Relaxed point defects in Rb2CdSnTe4 (I-42m)

Each is one defect in a periodic cell, named by the atoms that it adds and removes. Nearby atoms may have rearranged, and its site needn't be the most stable one. Unless it was free, the lattice is the bulk crystal's, which may come from another functional.

Te in place of one Rb atom (Cd6Rb11Sn6Te25, charge +3), loosely relaxed in r2SCAN+rVV10:
48
Lattice="-8.8081 8.8081 0 8.8081 8.8081 0 4.4041 4.4041 -11.0937" pbc="T T T"
Sn 8.707 8.908 -11.068
Cd 4.376 13.134 -11.061
Te 5.72 5.981 -9.485
Te 1.707 7.258 -9.44
Te -1.488 10.394 -9.421
Te 7.114 10.343 -9.338
Te 1.394 16.186 -9.312
Te 5.945 14.754 -9.231
Te 11.592 11.612 -9.089
Te 2.888 11.783 -9.027
Sn 4.265 4.5 -7.453
Rb 4.42 8.918 -7.424
Cd 8.665 8.906 -7.402
Rb 8.743 13.248 -7.438
Rb 4.457 17.563 -7.426
Sn 4.479 13.296 -7.337
Rb 0.07 13.436 -7.315
Cd -0.211 9.2 -7.232
Te 2.813 6.035 -5.693
Te -2.893 11.902 -5.732
Te 1.65 19.204 -5.656
Te 6.001 11.69 -5.633
Te -1.434 7.362 -5.493
Te 1.574 10.44 -5.484
Te 3.061 14.769 -5.431
Te 7.32 7.432 -5.247
Rb 0.071 4.427 -3.844
Cd 4.266 4.489 -3.754
Rb -4.276 8.965 -3.75
Sn 0.407 17.613 -3.801
Sn 0.09 8.848 -3.683
Rb 4.289 8.819 -3.717
Rb -0.007 13.228 -3.668
Cd 4.568 13.12 -3.647
Te 1.449 7.222 -1.905
Te 7.4 10.154 -1.923
Te -1.474 10.326 -1.939
Te 1.748 16.047 -1.936
Te 5.85 5.913 -1.837
Te 2.723 2.934 -1.688
Te 2.917 11.694 -1.74
Te -2.454 5.605 -1.554
Te -0.447 3.369 -0.138
Rb 4.282 8.719 -0.005
Rb -4.25 8.837 -0.042
Rb -0.071 13.113 -0.007
Sn 4.402 13.187 -0.003
Cd -0.025 17.092 -0.04

Te in place of one Rb atom (Cd6Rb11Sn6Te25, charge -1), loosely relaxed in r2SCAN+rVV10:
48
Lattice="-8.8081 8.8081 0 8.8081 8.8081 0 4.4041 4.4041 -11.0937" pbc="T T T"
Rb -0.07 13.189 -11.085
Cd 13.054 13.211 -11.078
Te 5.118 9.108 -10.679
Te 7.337 10.192 -9.532
Te 1.504 7.288 -9.345
Te -1.531 10.317 -9.326
Te 1.59 16.048 -9.345
Te 5.758 5.997 -9.233
Te 5.909 14.666 -9.239
Te 11.592 11.625 -9.132
Te 2.726 11.805 -9.048
Cd -0.061 8.721 -7.402
Rb 4.282 8.802 -7.367
Sn -4.318 13.098 -7.422
Rb -0.147 13.304 -7.425
Sn 4.366 13.258 -7.392
Cd -0.042 17.393 -7.429
Rb 4.445 17.56 -7.408
Rb 8.766 13.275 -7.335
Te 2.93 5.819 -5.652
Te 10.236 10.289 -5.606
Te 1.478 10.425 -5.646
Te -2.791 11.549 -5.614
Te 5.889 11.737 -5.628
Te 2.871 14.783 -5.611
Te 7.211 7.281 -5.425
Te -1.466 7.284 -5.34
Cd -4.284 13.149 -3.8
Rb -4.412 8.773 -3.725
Rb 4.29 8.833 -3.737
Sn 8.764 8.848 -3.709
Sn 0.09 8.946 -3.716
Rb 0.071 13.198 -3.723
Cd 4.385 13.243 -3.677
Rb 0.113 4.382 -3.413
Te 1.484 7.35 -1.942
Te 7.226 10.336 -1.949
Te -1.519 10.355 -1.929
Te -5.74 11.637 -1.871
Te -2.779 14.783 -1.95
Te 1.461 16.152 -1.921
Te -2.872 5.945 -1.797
Te 2.889 11.712 -1.722
Sn -4.151 13.129 -0.196
Sn -4.358 4.443 0.001
Cd -0.143 8.713 -0.005
Rb 4.387 8.799 -0.045
Rb 0.03 13.242 -0.011

Te in place of one Rb atom (Cd6Rb11Sn6Te25, charge -3), relaxed in r2SCAN+rVV10:
48
Lattice="-8.8081 8.8081 0 8.8081 8.8081 0 4.4041 4.4041 -11.0937" pbc="T T T"
Cd 4.271 13.085 -11.083
Rb 8.77 13.127 -11.087
Te 5.683 6.465 -9.644
Te -1.521 10.341 -9.354
Te 1.541 16.108 -9.351
Te 1.425 7.264 -9.318
Te 7.487 10.369 -9.157
Te 5.907 14.701 -9.227
Te 2.941 20.525 -9.106
Te 2.713 11.817 -9.039
Rb 4.325 8.961 -7.561
Sn -4.052 13.306 -7.521
Rb -0.13 13.333 -7.449
Sn 4.352 13.297 -7.399
Cd 0.093 17.56 -7.362
Rb 4.491 17.624 -7.383
Cd -0.023 8.796 -7.33
Rb 8.866 13.25 -7.304
Te 3.002 5.886 -5.72
Te 1.556 10.494 -5.698
Te -2.695 11.539 -5.572
Te 5.865 11.746 -5.639
Te 2.88 14.826 -5.595
Te -1.556 16.058 -5.488
Te 1.557 19.084 -5.41
Te -1.392 7.283 -5.333
Rb 4.239 8.746 -3.807
Cd -4.261 13.162 -3.841
Rb -4.289 8.807 -3.701
Rb 0.021 13.158 -3.693
Cd 4.301 13.194 -3.693
Sn -0.029 17.542 -3.705
Rb -0.039 4.253 -3.576
Sn 0.376 8.757 -3.588
Te 7.137 10.209 -2.065
Te -2.979 5.941 -1.85
Te -1.439 10.28 -1.93
Te -5.731 11.683 -1.918
Te 1.482 16.096 -1.882
Te 5.937 5.951 -1.839
Te 2.854 11.645 -1.711
Te 1.294 6.687 -1.46
Sn -4.385 4.414 -0.008
Te 0.151 4.424 -0.008
Sn 4.396 4.449 -0.03
Rb -4.452 8.879 -0.033
Cd 8.658 8.864 -0.017
Rb -0.055 13.221 -0.005

Te in place of one Rb atom (Cd6Rb11Sn6Te25, charge +2, atomic moments summing to 0.6 μB), relaxed in r2SCAN+rVV10:
48
Lattice="-8.8081 8.8081 0 8.8081 8.8081 0 4.4041 4.4041 -11.0937" pbc="T T T"
Cd 4.45 13.173 -11.034
Sn 8.644 17.631 -11.044
Te 3.739 8.087 -10.907
Te 5.625 6.105 -9.542
Te 7.229 10.328 -9.402
Te 1.482 16.142 -9.397
Te 1.54 7.316 -9.318
Te -1.57 10.436 -9.304
Te 11.625 11.649 -9.165
Te 6.023 14.767 -9.186
Te 2.964 11.798 -9.021
Sn 4.283 4.524 -7.518
Cd 8.753 8.844 -7.479
Rb 4.505 8.949 -7.391
Rb 8.779 13.142 -7.372
Rb 0.163 13.392 -7.365
Rb 4.39 17.567 -7.417
Sn 4.544 13.294 -7.297
Cd -0.16 9.212 -7.198
Te -2.877 11.864 -5.841
Te 2.835 5.99 -5.694
Te 1.591 19.133 -5.611
Te -1.396 7.357 -5.468
Te 6.026 11.694 -5.55
Te -1.497 16.093 -5.486
Te 1.633 10.422 -5.429
Te 3.078 14.753 -5.422
Cd 4.306 4.403 -3.788
Rb -4.282 8.982 -3.751
Sn 0.175 17.557 -3.842
Rb 0.068 4.401 -3.665
Rb 4.385 8.732 -3.742
Rb -0.034 13.2 -3.705
Sn 0.12 8.836 -3.645
Cd 4.516 13.088 -3.598
Te 7.31 10.152 -2.054
Te 1.655 16.052 -2.006
Te 1.502 7.23 -1.866
Te -1.447 10.309 -1.896
Te -2.895 14.697 -1.904
Te 2.818 2.908 -1.763
Te 2.874 11.65 -1.715
Te -2.594 5.668 -1.454
Cd -0.101 17.278 -0.154
Sn 4.373 4.457 -0.062
Rb -4.315 8.815 -0.054
Rb 4.391 8.728 -0.039
Rb -0.045 13.19 -0.022

Te in place of one Rb atom (Cd6Rb11Sn6Te25, charge -2, atomic moments summing to 0.6 μB), relaxed in r2SCAN+rVV10:
48
Lattice="-8.8081 8.8081 0 8.8081 8.8081 0 4.4041 4.4041 -11.0937" pbc="T T T"
Sn 0.027 8.804 -11.085
Rb 8.769 13.143 -11.088
Cd 4.258 13.1 -11.048
Te 5.714 6.391 -9.672
Te 1.574 16.108 -9.355
Te 1.434 7.247 -9.296
Te -1.501 10.351 -9.34
Te 7.498 10.354 -9.16
Te 5.904 14.695 -9.23
Te 11.739 11.754 -9.113
Te 2.735 11.785 -9.01
Sn 4.57 4.612 -7.522
Rb 4.343 8.932 -7.54
Sn 4.372 13.285 -7.379
Rb -0.073 13.357 -7.448
Cd 0.126 17.564 -7.362
Rb 4.471 17.623 -7.397
Cd -0.035 8.776 -7.34
Rb 8.823 13.243 -7.309
Te 2.917 5.931 -5.652
Te -2.787 11.7 -5.729
Te 1.524 10.425 -5.622
Te 5.878 11.727 -5.627
Te 2.897 14.81 -5.576
Te -1.544 16.068 -5.503
Te -1.439 7.273 -5.356
Te 1.585 19.099 -5.42
Rb 4.27 8.766 -3.787
Cd -4.293 13.195 -3.809
Rb -4.291 8.821 -3.711
Rb 0.008 13.155 -3.708
Cd 4.328 13.182 -3.68
Sn -0.015 17.559 -3.731
Rb -0.038 4.249 -3.589
Sn 0.299 8.7 -3.59
Te 7.149 10.214 -2.076
Te -1.423 10.28 -1.941
Te -5.708 11.663 -1.887
Te 1.507 16.102 -1.918
Te -2.945 5.912 -1.824
Te 5.951 5.954 -1.841
Te 2.862 11.644 -1.705
Te 1.294 6.705 -1.443
Cd 8.655 8.815 -0.084
Te 0.169 4.412 -0.004
Sn 4.43 4.448 -0.019
Rb -4.399 8.838 -0.037
Rb -0.023 13.231 -0.018

Te in place of one Cd atom (Cd5Rb12Sn6Te25, charge +1, atomic moments summing to 0.6 μB), loosely relaxed in r2SCAN+rVV10:
48
Lattice="-8.8081 8.8081 0 8.8081 8.8081 0 4.4041 4.4041 -11.0937" pbc="T T T"
Sn 0.01 8.829 -11.069
Rb 4.398 8.802 -11.054
Rb -0.001 13.208 -11.07
Cd 4.384 13.185 -11.057
Te 7.308 10.362 -9.383
Te 1.555 16.128 -9.375
Te 1.517 7.308 -9.297
Te -1.52 10.343 -9.307
Te 5.923 14.727 -9.17
Te 2.899 11.702 -9.097
Te 11.721 11.759 -9.042
Te 6.079 6.079 -8.88
Cd 8.823 8.832 -7.505
Cd -0.045 8.777 -7.361
Rb 4.313 8.891 -7.374
Rb 0.085 13.142 -7.375
Rb 8.748 13.267 -7.364
Rb 4.443 17.573 -7.377
Sn 4.486 4.509 -7.281
Sn 4.421 13.241 -7.347
Te 7.204 7.203 -5.784
Te 2.856 5.926 -5.575
Te 10.336 10.35 -5.558
Te -2.889 11.68 -5.593
Te 5.931 11.694 -5.562
Te 2.885 14.751 -5.559
Te 1.515 10.303 -5.483
Te -1.517 7.281 -5.383
Sn -0.069 17.511 -3.966
Rb 0.036 4.423 -3.679
Cd 4.369 4.369 -3.67
Sn 0.02 8.819 -3.657
Rb 4.363 8.758 -3.728
Rb -4.354 8.884 -3.697
Rb -0.071 13.159 -3.741
Cd 4.361 13.175 -3.663
Te 1.599 16.019 -2.162
Te 7.29 10.301 -2.022
Te 1.515 7.291 -1.883
Te -1.505 10.321 -1.884
Te -2.89 5.91 -1.791
Te -2.862 14.751 -1.84
Te -5.93 11.68 -1.72
Te 2.884 11.681 -1.704
Te -0.063 17.433 -0.198
Sn 4.437 4.438 -0.041
Rb 4.387 8.823 0
Rb 0.017 13.218 -0.015

Rb in place of one Te atom (Cd6Rb13Sn6Te23, charge +1), relaxed in r2SCAN+rVV10:
48
Lattice="-8.8081 8.8081 0 8.8081 8.8081 0 4.4041 4.4041 -11.0937" pbc="T T T"
Cd 4.441 13.242 -11.046
Rb 8.714 13.213 -10.982
Rb 4.413 17.523 -10.983
Sn 0.069 17.679 -11.003
Rb -3.149 14.45 -10.489
Te 1.597 7.35 -9.339
Te -1.447 10.399 -9.343
Te 7.256 10.249 -9.234
Te 1.444 16.057 -9.232
Te 5.976 14.771 -9.144
Te 2.946 11.743 -9.032
Te 2.909 20.523 -8.904
Sn 4.679 4.704 -7.352
Cd 0.012 8.811 -7.389
Rb 4.379 8.781 -7.285
Rb -0.014 13.182 -7.286
Sn 4.487 13.286 -7.324
Rb 8.83 13.27 -7.348
Cd -0.047 17.567 -7.289
Rb 4.469 17.635 -7.35
Te 2.827 5.964 -5.56
Te -2.852 11.656 -5.567
Te 5.963 11.704 -5.592
Te 2.904 14.767 -5.598
Te 1.551 10.351 -5.496
Te 1.536 19.147 -5.515
Te -1.48 7.323 -5.405
Te -1.547 16.068 -5.325
Cd 4.366 4.373 -3.843
Rb 0.049 4.387 -3.684
Rb -4.405 8.865 -3.684
Sn 0.06 8.856 -3.684
Cd 4.319 13.124 -3.714
Sn 0.059 17.661 -3.691
Rb 4.387 8.861 -3.647
Rb 0.057 13.184 -3.644
Te -2.879 5.921 -1.946
Te 1.555 7.351 -1.886
Te 7.326 10.301 -1.854
Te -1.445 10.359 -1.895
Te -2.873 14.73 -1.802
Te 1.503 16.126 -1.843
Te 3 2.999 -1.74
Te 2.907 11.707 -1.656
Cd -1.036 16.575 -0.519
Rb -0.087 4.738 -0.064
Rb -4.06 8.713 -0.067
Sn -4.314 4.483 -0.025

Rb in place of one Te atom (Cd6Rb13Sn6Te23, charge +3), loosely relaxed in r2SCAN+rVV10:
48
Lattice="-8.8081 8.8081 0 8.8081 8.8081 0 4.4041 4.4041 -11.0937" pbc="T T T"
Rb 8.663 13.243 -11.062
Rb 4.447 17.468 -11.058
Sn 0.054 17.656 -10.954
Rb 5.533 5.588 -9.823
Te 1.622 7.36 -9.393
Te -1.438 10.415 -9.4
Te 5.969 14.765 -9.274
Te 7.247 10.28 -9.228
Te 1.467 16.039 -9.216
Te 2.948 11.759 -9.132
Te 2.688 20.294 -9.078
Cd 8.734 8.733 -7.362
Cd 0.02 8.819 -7.446
Sn 4.496 13.289 -7.434
Rb 8.723 13.394 -7.438
Rb 4.589 17.511 -7.428
Rb 4.362 8.905 -7.326
Rb 0.079 13.157 -7.316
Sn -5.193 12.387 -6.654
Te 5.978 11.736 -5.676
Te 2.932 14.773 -5.686
Te 1.596 19.21 -5.664
Te 1.562 10.363 -5.557
Te 2.877 5.954 -5.549
Te -1.478 7.337 -5.465
Te -2.852 11.644 -5.49
Te -1.376 16.225 -5.21
Sn 0.066 8.868 -3.76
Cd 4.376 13.178 -3.775
Rb 0.013 4.441 -3.737
Rb -4.374 8.798 -3.729
Cd 4.416 4.437 -3.602
Rb 4.482 9.006 -3.647
Rb 0.22 13.281 -3.632
Sn 0.203 17.797 -3.531
Te -2.841 5.96 -1.973
Te 1.587 7.366 -2.004
Te -1.438 10.397 -2.011
Te 2.947 2.947 -1.651
Te 7.402 10.422 -1.742
Te 2.942 11.754 -1.719
Te -2.835 14.762 -1.72
Te 1.613 16.21 -1.704
Cd 7.853 7.868 -0.593
Sn -4.28 4.512 -0.087
Rb -0.025 4.786 -0.108
Rb -4.03 8.785 -0.102
Cd 0.024 8.831 -0.062

Rb in place of one Te atom (Cd6Rb13Sn6Te23, charge -1), relaxed in r2SCAN+rVV10:
48
Lattice="-8.8081 8.8081 0 8.8081 8.8081 0 4.4041 4.4041 -11.0937" pbc="T T T"
Cd 4.434 13.236 -11.055
Rb 8.806 13.199 -11.002
Rb 4.392 17.582 -11.013
Rb 6.484 6.538 -9.621
Te 1.593 7.308 -9.269
Te 7.201 10.256 -9.303
Te -1.481 10.377 -9.293
Te 1.405 16.011 -9.293
Te 5.976 14.773 -9.176
Te 2.918 11.741 -9.066
Te 2.823 20.405 -8.993
Sn -4.226 13.383 -7.477
Cd -0.006 8.79 -7.375
Rb 8.814 13.234 -7.383
Rb 4.424 17.605 -7.371
Rb 4.271 8.845 -7.255
Cd 8.772 8.795 -7.304
Rb 0.039 13.09 -7.262
Sn 4.462 13.292 -7.337
Te 2.841 5.917 -5.599
Te -2.893 11.633 -5.604
Te 5.942 11.684 -5.606
Te 2.878 14.755 -5.568
Te -1.666 15.947 -5.624
Te 1.583 19.188 -5.643
Te -1.527 7.271 -5.4
Te 1.531 10.342 -5.444
Cd -4.356 13.252 -3.804
Rb 0.069 4.331 -3.706
Sn 0.022 8.807 -3.667
Rb 4.442 8.846 -3.655
Sn 8.806 8.813 -3.727
Rb -4.465 8.892 -3.719
Cd 4.286 13.072 -3.705
Rb 0.015 13.215 -3.664
Te -2.899 5.912 -1.997
Te 1.549 7.309 -1.866
Te -1.491 10.338 -1.882
Te -2.775 14.83 -1.899
Te 2.973 2.975 -1.771
Te 1.627 16.049 -1.798
Te 7.312 10.43 -1.72
Te 2.877 11.647 -1.656
Cd -0.656 16.907 -0.371
Rb -0.161 4.674 -0.121
Rb -4.164 8.654 -0.125
Sn -4.326 4.454 -0.009
Sn 4.529 4.54 -0.023

Rb in place of one Te atom (Cd6Rb13Sn6Te23, charge -3), loosely relaxed in r2SCAN+rVV10:
48
Lattice="-8.8081 8.8081 0 8.8081 8.8081 0 4.4041 4.4041 -11.0937" pbc="T T T"
Sn 0.073 8.856 -11.075
Rb 8.811 13.156 -11.028
Cd 4.446 13.259 -11.027
Rb 4.364 17.63 -11.038
Sn 0.352 17.955 -11.013
Rb 6.583 6.584 -9.634
Te 1.56 7.306 -9.23
Te -1.478 10.346 -9.242
Te 7.075 10.327 -9.219
Te 5.995 14.798 -9.171
Te 1.536 15.858 -9.214
Te 2.916 11.713 -9.107
Te 2.792 20.375 -9.041
Sn -4.213 13.379 -7.524
Rb 8.791 13.124 -7.364
Cd -0.046 17.548 -7.446
Cd -0.04 8.751 -7.322
Rb 4.247 8.896 -7.286
Rb 0.075 13.049 -7.284
Sn 4.468 13.265 -7.319
Rb 4.323 17.584 -7.349
Te -1.788 15.819 -6.022
Te 2.831 5.88 -5.645
Te -2.919 11.628 -5.619
Te 1.43 19.037 -5.576
Te 5.946 11.666 -5.516
Te 2.871 14.739 -5.515
Te 1.521 10.326 -5.427
Te -1.556 7.243 -5.345
Rb 0.163 4.261 -3.681
Cd 4.537 4.54 -3.747
Sn 8.557 8.582 -3.743
Rb 4.45 8.842 -3.715
Rb -4.546 8.968 -3.675
Cd 4.309 13.099 -3.673
Rb 0.018 13.272 -3.717
Sn -0.006 8.816 -3.636
Te 6.245 6.26 -2.155
Te -2.883 5.93 -1.923
Te 1.545 7.32 -1.86
Te -1.495 10.369 -1.854
Te 3.09 3.097 -1.734
Te 7.301 10.49 -1.709
Te 1.67 16.101 -1.734
Te 2.872 11.654 -1.63
Cd -0.689 16.92 -0.41
Rb -0.11 4.637 -0.108
Rb -4.18 8.7 -0.108

Rb in place of one Te atom (Cd6Rb13Sn6Te23, charge +2, atomic moments summing to 0.6 μB), relaxed in r2SCAN+rVV10:
48
Lattice="-8.8081 8.8081 0 8.8081 8.8081 0 4.4041 4.4041 -11.0937" pbc="T T T"
Cd 4.444 13.249 -11.091
Rb 8.691 13.22 -11.011
Rb 4.426 17.495 -11.004
Sn 0.059 17.664 -10.985
Rb 5.661 5.672 -10.326
Te -1.446 10.411 -9.35
Te 1.607 7.356 -9.347
Te 7.253 10.249 -9.227
Te 5.968 14.78 -9.19
Te 1.449 16.053 -9.221
Te 2.958 11.763 -9.078
Te 2.8 20.414 -8.95
Cd 0.025 8.829 -7.406
Sn 4.496 13.293 -7.354
Rb 8.794 13.295 -7.353
Rb 4.49 17.587 -7.36
Rb 4.373 8.856 -7.294
Rb 0.049 13.182 -7.29
Cd -0.042 17.569 -7.277
Sn -4.412 13.188 -7.237
Te 2.857 5.979 -5.553
Te 5.97 11.721 -5.61
Te 2.923 14.773 -5.615
Te 1.563 10.359 -5.507
Te -2.82 11.657 -5.539
Te 1.547 19.159 -5.501
Te -1.47 7.332 -5.43
Te -1.522 16.08 -5.295
Cd 4.392 4.392 -3.762
Rb 0.002 4.387 -3.69
Rb -4.415 8.812 -3.685
Sn 0.063 8.864 -3.712
Cd 4.33 13.133 -3.722
Sn 0.078 17.684 -3.665
Rb 4.425 8.921 -3.634
Rb 0.12 13.226 -3.634
Te -1.451 10.375 -1.951
Te -2.877 5.927 -1.942
Te 1.57 7.35 -1.949
Te 7.337 10.319 -1.816
Te -2.875 14.731 -1.78
Te 1.517 16.145 -1.804
Te 2.982 2.983 -1.73
Te 2.914 11.71 -1.669
Cd -1.019 16.595 -0.556
Rb -0.067 4.765 -0.08
Rb -4.045 8.737 -0.081
Sn -4.314 4.487 -0.036

Rb in place of one Te atom (Cd6Rb13Sn6Te23, charge -2, atomic moments summing to 0.6 μB), relaxed in r2SCAN+rVV10:
48
Lattice="-8.8081 8.8081 0 8.8081 8.8081 0 4.4041 4.4041 -11.0937" pbc="T T T"
Sn 0.075 8.861 -11.073
Sn 0.262 17.866 -11.064
Rb 8.816 13.185 -11.017
Cd 4.45 13.259 -11.037
Rb 4.383 17.615 -11.027
Rb 6.552 6.56 -9.62
Te 7.144 10.293 -9.261
Te -1.483 10.355 -9.256
Te 1.569 7.319 -9.237
Te 5.988 14.782 -9.152
Te 1.484 15.936 -9.25
Te 2.929 11.73 -9.087
Te 2.791 20.383 -9.052
Sn 4.57 4.57 -7.522
Rb 8.794 13.16 -7.374
Cd -0.052 17.559 -7.369
Rb 4.346 17.599 -7.363
Cd -0.041 8.761 -7.331
Rb 4.258 8.869 -7.273
Rb 0.055 13.066 -7.272
Sn 4.467 13.274 -7.322
Te -1.768 15.843 -5.894
Te 2.827 5.909 -5.636
Te -2.912 11.627 -5.636
Te 1.497 19.102 -5.607
Te 5.946 11.691 -5.548
Te 2.883 14.741 -5.54
Te 1.521 10.329 -5.426
Te -1.547 7.255 -5.343
Cd 4.49 4.494 -3.799
Rb 0.13 4.288 -3.682
Sn 8.671 8.677 -3.745
Rb 4.463 8.833 -3.692
Rb -4.519 8.939 -3.689
Cd 4.296 13.089 -3.674
Rb 0.014 13.263 -3.695
Sn 0.016 8.808 -3.64
Te 6.142 6.144 -2.047
Te -2.894 5.914 -1.945
Te 1.557 7.322 -1.854
Te -1.478 10.359 -1.871
Te 7.305 10.482 -1.716
Te -5.753 11.861 -1.744
Te 1.679 16.083 -1.742
Te 2.878 11.661 -1.628
Cd -0.685 16.912 -0.426
Rb -0.133 4.648 -0.113
Rb -4.169 8.681 -0.119

Rb in place of one Cd atom (Cd5Rb13Sn6Te24, charge -1), loosely relaxed in r2SCAN+rVV10:
48
Lattice="-8.8081 8.8081 0 8.8081 8.8081 0 4.4041 4.4041 -11.0937" pbc="T T T"
Sn 0.025 8.828 -11.079
Cd 4.366 13.175 -11.077
Te 7.3 10.339 -9.369
Te 1.535 16.099 -9.365
Te 1.519 7.299 -9.285
Te -1.504 10.323 -9.285
Te 5.937 14.744 -9.275
Te 2.867 11.672 -9.161
Te -2.736 14.869 -8.842
Te 2.738 20.343 -8.742
Cd -0.045 8.759 -7.36
Rb 4.397 8.872 -7.369
Sn -4.385 13.219 -7.357
Rb 0.064 13.206 -7.359
Sn 4.423 13.241 -7.436
Rb 8.738 13.255 -7.362
Rb 4.445 17.532 -7.356
Cd -0.043 17.567 -7.417
Te 2.885 5.932 -5.595
Te -2.865 11.694 -5.582
Te 5.91 11.719 -5.634
Te 2.909 14.718 -5.614
Te 1.494 19.101 -5.556
Te 1.516 10.312 -5.501
Te -1.529 16.083 -5.485
Te -1.524 7.281 -5.37
Rb 0.091 4.415 -3.736
Cd 4.39 4.392 -3.699
Sn 0.026 8.831 -3.666
Rb 4.362 8.774 -3.738
Sn 8.805 8.805 -3.737
Rb -4.394 8.896 -3.731
Rb -0.04 13.167 -3.738
Cd 4.377 13.168 -3.703
Te 7.113 10.51 -2.324
Te 1.694 15.92 -2.317
Te 1.524 7.301 -1.894
Te -1.509 10.33 -1.899
Te -2.884 5.912 -1.807
Te -2.853 14.758 -1.826
Te 2.897 2.896 -1.729
Te 2.889 11.69 -1.71
Rb -0.02 4.35 0.001
Rb -4.468 8.784 -0.006
Rb 4.484 8.821 -0.003
Rb 8.782 8.792 -0.034
Sn -4.359 13.249 -0.018
Rb 0.018 13.299 -0.007

Cd in place of one Te atom (Cd7Rb12Sn6Te23, charge +2), relaxed in r2SCAN+rVV10:
48
Lattice="-8.8081 8.8081 0 8.8081 8.8081 0 4.4041 4.4041 -11.0937" pbc="T T T"
Rb 0.283 13.238 -11.092
Rb 8.634 13.237 -11
Rb 4.436 17.441 -11.004
Sn 0.042 17.652 -10.984
Cd 5.088 5.092 -10.5
Te 1.599 7.351 -9.338
Te -1.442 10.395 -9.336
Te 7.337 10.306 -9.188
Te 5.949 14.756 -9.185
Te 1.5 16.134 -9.185
Te 2.935 11.747 -9.074
Te 11.513 11.515 -8.886
Sn -4.276 13.338 -7.711
Cd 0.031 8.823 -7.4
Rb 4.485 8.841 -7.36
Rb 0.042 13.281 -7.358
Sn 4.474 13.275 -7.355
Rb 8.787 13.333 -7.352
Rb 4.538 17.578 -7.346
Cd 0.016 17.627 -7.208
Te 2.999 5.975 -5.82
Te -2.831 11.808 -5.814
Te 1.588 10.385 -5.555
Te 5.975 11.728 -5.597
Te 2.928 14.784 -5.604
Te -1.465 7.36 -5.416
Te 10.415 10.414 -5.404
Te 7.403 7.402 -5.114
Cd 4.17 4.171 -3.962
Rb 0.033 4.464 -3.679
Rb -4.327 8.839 -3.681
Sn 0.105 8.896 -3.732
Cd 4.407 13.216 -3.697
Rb 4.434 8.946 -3.649
Rb 0.144 13.222 -3.649
Sn 0.192 17.791 -3.477
Te 1.573 7.345 -1.96
Te -1.44 10.386 -1.973
Te 5.832 5.831 -1.917
Te -2.828 5.98 -1.864
Te 2.936 2.939 -1.679
Te 2.941 11.754 -1.696
Te 7.469 10.333 -1.484
Te 1.531 16.269 -1.469
Cd 7.537 7.537 -0.533
Sn -4.298 4.498 -0.02
Rb 0.032 4.684 -0.002
Cd 0.009 8.813 -0.007

Cd in place of one Te atom (Cd7Rb12Sn6Te23, charge +1, atomic moments summing to 0.6 μB), relaxed in r2SCAN+rVV10:
48
Lattice="-8.8081 8.8081 0 8.8081 8.8081 0 4.4041 4.4041 -11.0937" pbc="T T T"
Rb 4.412 9.027 -11.081
Rb 0.225 13.213 -11.081
Cd 4.392 13.195 -11.053
Rb 8.68 13.228 -10.997
Rb 4.433 17.491 -10.999
Sn 0.064 17.674 -11.001
Cd -3.422 14.183 -10.605
Te 1.577 7.336 -9.313
Te -1.46 10.375 -9.322
Te 7.304 10.291 -9.212
Te 5.941 14.737 -9.157
Te 1.491 16.11 -9.211
Te 2.926 11.719 -9.027
Te 2.755 20.368 -8.919
Sn 4.581 4.594 -7.693
Cd 0.019 8.818 -7.374
Rb 4.476 8.8 -7.344
Rb -0.006 13.281 -7.342
Sn 4.467 13.264 -7.317
Rb 8.807 13.305 -7.345
Cd 0.008 17.62 -7.259
Rb 4.505 17.609 -7.34
Te 2.937 5.971 -5.737
Te -2.843 11.755 -5.741
Te 5.972 11.717 -5.568
Te 2.915 14.776 -5.578
Te 1.565 10.368 -5.506
Te 1.606 19.207 -5.462
Te -1.474 7.34 -5.394
Te -1.446 16.16 -5.218
Cd 4.242 4.247 -3.931
Rb 0.072 4.454 -3.682
Rb -4.337 8.883 -3.681
Sn 0.076 8.877 -3.684
Rb 4.404 8.875 -3.65
Cd 4.388 13.199 -3.679
Rb 0.068 13.199 -3.65
Sn 0.152 17.75 -3.589
Te -2.844 5.961 -1.855
Te 1.557 7.345 -1.898
Te -1.458 10.361 -1.904
Te -2.914 14.698 -1.868
Te 2.952 2.951 -1.684
Te 7.404 10.328 -1.687
Te 2.925 11.738 -1.683
Te 1.53 16.198 -1.677
Cd -1.113 16.498 -0.502
Sn -4.311 4.482 0.001

Cd in place of one Rb atom (Cd7Rb11Sn6Te24, charge +1), relaxed in r2SCAN+rVV10:
48
Lattice="-8.8081 8.8081 0 8.8081 8.8081 0 4.4041 4.4041 -11.0937" pbc="T T T"
Rb 8.748 13.226 -11.081
Sn 8.774 8.93 -10.957
Cd 4.316 21.602 -11.043
Te 1.788 7.434 -9.585
Te -1.426 10.314 -9.413
Te 5.934 14.754 -9.284
Te 1.467 16.153 -9.255
Te 7.254 10.405 -9.215
Te 2.897 11.73 -9.169
Te -2.873 14.576 -9.145
Te 11.585 11.626 -9.007
Cd 0.096 8.857 -7.483
Rb 4.466 8.859 -7.514
Sn 4.416 13.285 -7.463
Rb -0.001 13.22 -7.377
Rb 8.78 13.348 -7.38
Rb 4.501 17.63 -7.413
Sn 4.29 4.402 -7.291
Cd 8.755 8.851 -7.326
Te 5.927 11.77 -5.681
Te 2.893 14.806 -5.693
Te 2.821 6.013 -5.6
Te 1.582 10.392 -5.6
Te -1.448 7.39 -5.53
Te 10.339 10.392 -5.468
Te -2.964 11.787 -5.506
Te 7.288 7.312 -5.353
Sn 0.081 8.899 -3.767
Rb 4.392 8.902 -3.757
Cd 4.382 13.269 -3.78
Rb -4.414 8.856 -3.72
Rb 0.053 13.225 -3.711
Sn 0.12 17.607 -3.702
Rb -0.068 4.451 -3.606
Cd 4.247 4.506 -3.631
Te -2.838 6.035 -1.956
Te 1.539 7.35 -1.997
Te -1.494 10.37 -2.009
Te 7.293 10.21 -1.888
Te 1.585 16.07 -1.896
Te 5.868 5.912 -1.77
Te 2.954 11.735 -1.776
Te 2.661 3.015 -1.503
Sn -4.28 4.531 -0.168
Cd -0.031 8.756 -0.066
Cd 0.066 2.804 -0.001
Rb -4.306 8.861 -0.032
Rb -0.026 13.144 -0.014
